Relaxed surfaces of SiClF3 (P21)

Miller indices refer to the conventional cell with roughly a = 6.2 Å, b = 4.8 Å, c = 6.2 Å, beta = 109.2°. A slab's termination, or an adsorbate's site, needn't be the most stable one. Unless it was free, the lattice is the bulk crystal's, which may come from another functional.

A (100) slab (6 Cl, 18 F and 6 Si atoms), relaxed in r2SCAN+rVV10:
30
Lattice="4.6396 0 0 0 5.9275 0 0 0 31.2709" pbc="T T F"
Cl 1.813 3.118 6.82
F 1.694 5.889 7.804
Si 2.293 4.493 8.181
F 3.851 4.662 8.254
F 4.095 1.876 9.049
F 1.772 4.094 9.604
F 1.559 1.299 10.349
Si 4.639 1.43 10.45
F 4.069 0.009 10.776
Cl 4.137 2.746 11.862
Cl 1.809 5.278 13.123
F 1.76 2.093 14.195
Si 2.33 0.672 14.523
F 3.892 0.798 14.6
F 4.122 3.956 15.336
F 1.803 0.243 15.935
F 1.572 3.401 16.671
Si 0.011 3.526 16.748
F 4.08 2.106 17.076
Cl 4.129 4.848 18.148
Cl 1.817 1.453 19.409
F 1.749 4.189 20.495
Si 2.319 2.768 20.821
F 3.879 2.899 20.921
F 4.092 0.104 21.667
F 1.775 2.323 22.221
F 1.531 5.464 23.017
Si 4.613 5.633 23.09
F 4.014 4.237 23.467
Cl 4.133 1.08 24.451

A (100) slab (6 Cl, 18 F and 6 Si atoms), relaxed in r2SCAN+rVV10 with the first 18 atoms held:
30
Lattice="4.6396 0 0 0 5.9275 0 0 0 33.1478" pbc="T T F"
F 1.744 2.088 11.991
Si 2.316 0.67 12.327
F 3.877 0.796 12.403
F 4.107 3.951 13.133
F 1.787 0.247 13.741
F 1.557 3.402 14.472
Si 4.636 3.529 14.548
F 4.064 2.111 14.883
Cl 4.114 4.858 15.939
Cl 1.794 1.44 17.209
F 1.744 4.187 18.265
Si 2.316 2.769 18.6
F 3.877 2.896 18.676
F 4.107 0.123 19.407
F 1.787 2.346 20.014
F 1.557 5.501 20.745
Si 4.636 5.628 20.821
F 4.064 4.21 21.157
F 4.073 1.888 6.772
F 1.538 1.301 8.042
Si 4.614 1.381 8.147
F 4.086 5.86 8.412
Cl 4.102 2.624 9.626
Cl 1.798 5.271 10.93
Cl 4.118 1.027 22.218
Cl 1.782 3.673 23.522
F 1.766 0.437 24.736
Si 2.294 4.916 25.001
F 3.858 4.996 25.106
F 1.753 4.41 26.375

A (20-1) slab (8 Cl, 24 F and 8 Si atoms), relaxed in r2SCAN+rVV10:
40
Lattice="4.6396 0 0 0 11.5988 0 0 0 27.3254" pbc="T T F"
Cl 1.811 4.135 6.778
F 4.076 1.937 8.026
F 4.087 11.004 8.293
F 1.553 0.732 8.702
Si 2.286 4.574 8.666
F 3.842 4.69 8.817
Si 4.634 0.747 8.88
F 1.676 5.951 9.09
F 1.769 3.47 9.65
Cl 1.815 9.135 10.038
Cl 4.144 0.959 10.802
F 4.086 6.745 11.207
F 4.071 4.233 11.61
Si 2.334 9.425 11.941
F 1.559 5.552 11.955
Si 4.639 5.599 12.122
F 3.895 9.48 12.076
F 1.768 10.783 12.475
F 1.802 8.273 12.861
Cl 1.83 2.441 13.294
Cl 4.15 5.903 14.031
F 4.122 0.071 14.464
F 4.088 9.159 14.851
Si 2.319 2.745 15.204
F 1.575 10.463 15.249
F 3.879 2.792 15.37
Si 0.014 10.518 15.385
F 1.752 4.111 15.716
F 1.766 1.599 16.118
Cl 1.824 7.385 16.524
Cl 4.134 10.808 17.287
F 4.089 4.874 17.676
F 3.996 2.393 18.235
Si 2.314 7.596 18.446
F 1.522 3.654 18.508
F 3.873 7.612 18.623
Si 4.606 3.77 18.66
F 1.767 8.938 19.033
F 1.756 6.406 19.3
Cl 4.131 4.209 20.548

A (101) slab (6 Cl, 18 F and 6 Si atoms), relaxed in r2SCAN+rVV10:
30
Lattice="4.6396 0 0 0 10.1875 0 0 0 23.7798" pbc="T T F"
F 4.105 1.224 6.872
F 1.711 9.228 7.024
Cl 1.81 6.429 7.936
F 3.86 8.512 8.142
F 1.562 1.64 8.239
Si 4.636 1.759 8.239
Si 2.3 8.347 8.174
Cl 4.116 3.668 8.522
F 4.085 0.856 9.391
F 1.776 8.898 9.545
F 4.119 6.805 10.485
F 1.754 4.621 10.785
Cl 1.794 1.8 11.623
Si 2.323 3.699 11.916
F 3.885 3.839 11.896
F 1.565 7.196 11.884
Si 0.003 7.335 11.864
Cl 4.114 9.234 12.157
F 4.074 6.414 12.995
F 1.799 4.229 13.295
F 4.096 2.137 14.235
F 1.765 10.178 14.388
Cl 1.796 7.366 15.257
Si 2.317 9.275 15.541
F 3.882 9.394 15.541
F 1.54 2.523 15.638
Si 4.62 2.688 15.606
Cl 4.13 4.606 15.844
F 4.031 1.807 16.756
F 1.785 9.81 16.908

A (40-1) slab (14 Cl, 42 F and 14 Si atoms), relaxed in r2SCAN+rVV10:
70
Lattice="4.6396 0 0 0 22.5029 0 0 0 26.6739" pbc="T T F"
Cl 1.782 3.634 6.8
F 4.117 19.513 7.325
F 4.125 17.012 7.834
F 1.578 18.391 8.165
Cl 1.811 9.344 8.285
Si 0.013 18.41 8.294
Si 2.265 4.615 8.469
F 1.653 6.054 8.47
F 4.063 1.915 8.615
F 3.822 4.775 8.569
F 1.546 0.968 9.613
F 4.081 22.086 9.638
F 1.759 3.854 9.742
Si 4.628 1.041 9.786
Si 2.288 10.32 9.956
F 1.69 11.766 9.958
Cl 1.818 15.309 10.009
F 3.846 10.464 10.071
F 4.089 7.577 10.235
Cl 4.138 18.794 10.184
F 1.767 9.559 11.224
F 4.079 5.286 11.338
F 1.562 6.654 11.296
Si 0.003 6.743 11.44
Cl 4.15 1.831 11.555
F 4.086 13.146 11.738
Si 2.35 15.965 11.815
F 3.913 16.014 11.93
Cl 1.839 20.987 11.99
F 1.808 17.411 12.074
F 1.557 12.21 12.795
F 4.063 10.862 12.862
Si 4.639 12.314 12.944
F 1.809 15.033 12.953
Cl 4.151 7.577 13.184
Cl 1.831 4.075 13.49
F 4.128 19.122 13.721
Si 2.319 21.841 13.73
F 1.743 0.79 13.812
F 3.877 21.945 13.879
F 4.128 16.744 14.599
Cl 4.158 13.168 14.684
F 1.593 18.141 14.744
Si 0.031 18.19 14.858
F 1.766 21.009 14.936
Cl 1.83 9.822 15.119
Si 2.322 4.91 15.234
F 1.759 6.367 15.336
F 3.882 4.998 15.378
F 4.086 2.093 15.45
F 1.769 4.075 16.438
Cl 1.818 15.361 16.49
F 1.526 1.188 16.603
Si 4.608 1.332 16.718
Cl 4.138 18.846 16.665
F 4.01 22.389 16.716
F 4.079 7.798 16.932
Si 2.308 10.611 16.888
F 1.761 12.069 17.036
F 3.866 10.684 17.061
F 1.502 6.877 18.105
F 1.744 9.737 18.059
F 3.973 5.598 18.203
Si 4.585 7.037 18.205
Cl 4.131 2.308 18.389
Si 2.333 15.745 18.38
F 3.898 15.764 18.509
F 1.805 17.143 18.84
F 1.798 14.642 19.349
Cl 4.102 8.018 19.874
